Relaxed structures from a DFT study of gaseous TiCl(NH2); name: amidochlorotitanium

They can include metastable forms and fragments. An ion may have rearranged or come apart. Learned potentials proposed many of the starting structures.

The neutral form of TiCl(NH2) (1 Cl, 2 H, 1 N and 1 Ti atoms, triplet), relaxed in ωB97X-D3(BJ):
5
pbc="F F F"
Ti 0.772 -0.446 -0.6
Cl 0.464 -1.708 -2.45
N -0.228 0.512 0.728
H -1.226 0.629 0.832
H 0.218 1.013 1.491

The cation of TiCl(NH2) (1 Cl, 2 H, 1 N and 1 Ti atoms, charge +1, doublet), relaxed in ωB97X-D3(BJ):
5
pbc="F F F"
Ti 0.9 -0.601 -0.445
Cl 0.061 -1.422 -2.248
N -0.087 0.451 0.673
H -1.06 0.68 0.473
H 0.186 0.893 1.548

The anion of TiCl(NH2) (1 Cl, 2 H, 1 N and 1 Ti atoms, charge -1, doublet), relaxed in ωB97X-D3(BJ):
5
pbc="F F F"
Ti 0.566 -0.492 -0.639
Cl 0.697 -1.761 -2.582
N -0.331 0.532 0.755
H -1.257 0.832 1.016
H 0.325 0.89 1.45
